Relaxed structures: P63/mmc Mo2GaC(0001) on P-3m1 SrMg2Sb2(0001)

7 cells of Mo2GaC(0001) on 3 of SrMg2Sb2(0001), with [1-540] along [1-100]; the film is strained by +1.3% and +1.3% in the plane and −1.7% along its normal. The learned potential PET-MAD placed the film on the substrate, for up to three pairs of terminations. DFT then relaxed up to 6 Å on each side of the interface, with the rest of the substrate held and the rest of the film rigid, and the same atoms of each slab alone.

The interface (14 C, 14 Ga, 18 Mg, 28 Mo, 18 Sb and 9 Sr atoms), relaxed in r2SCAN+rVV10:
101
Lattice="0 8.1642 0 -7.0704 -4.0821 0 0 0 48" pbc="T T F"
Mg -4.717 -2.717 7.047
Mg -2.361 1.365 7.047
Mg -0.004 5.447 7.047
Sb -2.359 -1.358 7.601
Sb -4.715 2.724 7.601
Sb -0.002 2.724 7.601
Sr -7.068 -4.08 9.708
Sr -4.711 0.002 9.708
Sr -2.354 4.084 9.708
Sb -4.714 -2.721 11.699
Sb -2.357 1.361 11.699
Sb 0 5.443 11.699
Mg -2.357 -1.361 12.596
Mg -4.714 2.721 12.596
Mg 0 2.721 12.596
Mg -4.714 -2.721 14.599
Mg -2.357 1.361 14.599
Mg 0 5.443 14.599
Sb -2.357 -1.361 15.496
Sb -4.714 2.721 15.496
Sb 0 2.721 15.496
Sr -4.714 0 17.51
Sr 0 0 17.51
Sr -2.357 4.082 17.51
Sb -4.714 -2.721 19.523
Sb -2.357 1.361 19.523
Sb 0 5.443 19.523
Mg -2.357 -1.361 20.42
Mg -4.714 2.721 20.42
Mg 0 2.721 20.42
Mg -4.714 -2.721 22.424
Mg -2.357 1.361 22.424
Mg 0 5.443 22.424
Sb -2.357 -1.361 23.32
Sb -4.714 2.721 23.32
Sb 0 2.721 23.32
Sr -4.844 -0.051 25.323
Sr -6.955 4 25.324
Sr -2.344 4.225 25.323
Sb -2.357 1.364 26.703
Sb -4.708 -2.716 27.728
Sb -0.001 5.446 27.946
Mg -2.49 -0.979 28.006
Mg -0.26 2.422 28.008
Mg -4.325 2.658 28.003
Mo -2.355 1.352 30.023
Mo -6.332 -3.297 30.194
Mo -4.386 -1.042 30.198
Mo -3.404 4.322 30.201
Mo -5.462 1.905 30.301
Mo -0.321 3.782 30.309
Mo -1.272 6.559 30.3
C -1.016 0.231 31.229
C -4.005 0.762 31.238
C -2.041 3.086 31.232
C -6.085 -1.587 31.334
C -5.009 3.677 31.343
C -3.034 6.069 31.348
C -7.068 1.369 31.55
Mo -4.721 -2.713 32.513
Mo -2.689 -0.329 32.462
Mo -5.678 0.151 32.522
Mo -0.724 1.928 32.454
Mo -3.649 2.499 32.454
Mo -6.729 3.173 32.511
Mo -1.736 4.853 32.526
Ga -6.402 -3.312 34.561
Ga -4.381 -0.979 34.561
Ga -2.361 1.353 34.561
Ga -5.392 1.937 34.561
Ga -0.341 3.686 34.561
Ga -3.371 4.269 34.561
Ga -1.351 6.602 34.561
Mo -2.697 -0.393 36.622
Mo -5.727 0.19 36.622
Mo -0.677 1.94 36.622
Mo -3.707 2.523 36.622
Mo -6.737 3.106 36.622
Mo -1.687 4.856 36.622
Mo -4.717 5.439 36.622
C -6.066 -1.56 37.779
C -1.015 0.19 37.779
C -4.045 0.773 37.779
C -2.025 3.106 37.779
C -5.056 3.689 37.779
C -0.005 5.438 37.779
C -3.035 6.021 37.779
Mo -6.4 -3.308 38.921
Mo -4.38 -0.976 38.921
Mo -2.36 1.357 38.921
Mo -5.39 1.94 38.921
Mo -0.34 3.689 38.921
Mo -3.37 4.273 38.921
Mo -1.35 6.605 38.921
Ga -2.696 -0.395 40.986
Ga -5.726 0.188 40.986
Ga -0.675 1.937 40.986
Ga -3.706 2.521 40.986
Ga -6.736 3.104 40.986
Ga -1.686 4.853 40.986
Ga -4.716 5.436 40.986

The strained slab of P63/mmc Mo2GaC(0001) alone (14 C, 14 Ga and 28 Mo atoms), relaxed in r2SCAN+rVV10:
56
Lattice="0 8.1642 0 -7.0704 -4.0821 0 0 0 24" pbc="T T F"
Mo -6.391 -3.315 6.628
Mo -4.371 -0.982 6.628
Mo -2.351 1.35 6.628
Mo -5.381 1.933 6.628
Mo -0.331 3.683 6.628
Mo -3.361 4.266 6.628
Mo -1.341 6.599 6.628
C -6.051 -1.553 7.7
C -1.001 0.197 7.7
C -4.031 0.78 7.7
C -7.061 1.363 7.7
C -2.011 3.112 7.7
C -5.041 3.696 7.7
C -3.021 6.028 7.7
Mo -4.705 -2.702 8.873
Mo -2.684 -0.37 8.873
Mo -5.715 0.214 8.873
Mo -0.664 1.963 8.873
Mo -3.694 2.546 8.873
Mo -6.725 3.129 8.873
Mo -1.674 4.879 8.873
Ga -6.393 -3.305 10.946
Ga -4.373 -0.972 10.946
Ga -2.353 1.36 10.946
Ga -5.383 1.944 10.946
Ga -0.333 3.693 10.946
Ga -3.363 4.276 10.946
Ga -1.343 6.609 10.946
Mo -4.709 -2.718 13.006
Mo -2.689 -0.386 13.006
Mo -5.719 0.198 13.006
Mo -0.669 1.947 13.006
Mo -3.699 2.53 13.006
Mo -6.729 3.113 13.006
Mo -1.679 4.863 13.006
C -6.057 -1.552 14.164
C -1.007 0.197 14.164
C -4.037 0.78 14.164
C -7.067 1.363 14.164
C -2.017 3.113 14.164
C -5.047 3.696 14.164
C -3.027 6.029 14.164
Mo -6.392 -3.301 15.306
Mo -4.372 -0.969 15.306
Mo -2.351 1.364 15.306
Mo -5.382 1.947 15.306
Mo -0.331 3.697 15.306
Mo -3.361 4.28 15.306
Mo -1.341 6.612 15.306
Ga -2.687 -0.388 17.371
Ga -5.718 0.195 17.371
Ga -0.667 1.945 17.371
Ga -3.697 2.528 17.371
Ga -6.728 3.111 17.371
Ga -1.677 4.86 17.371
Ga -4.707 5.443 17.371
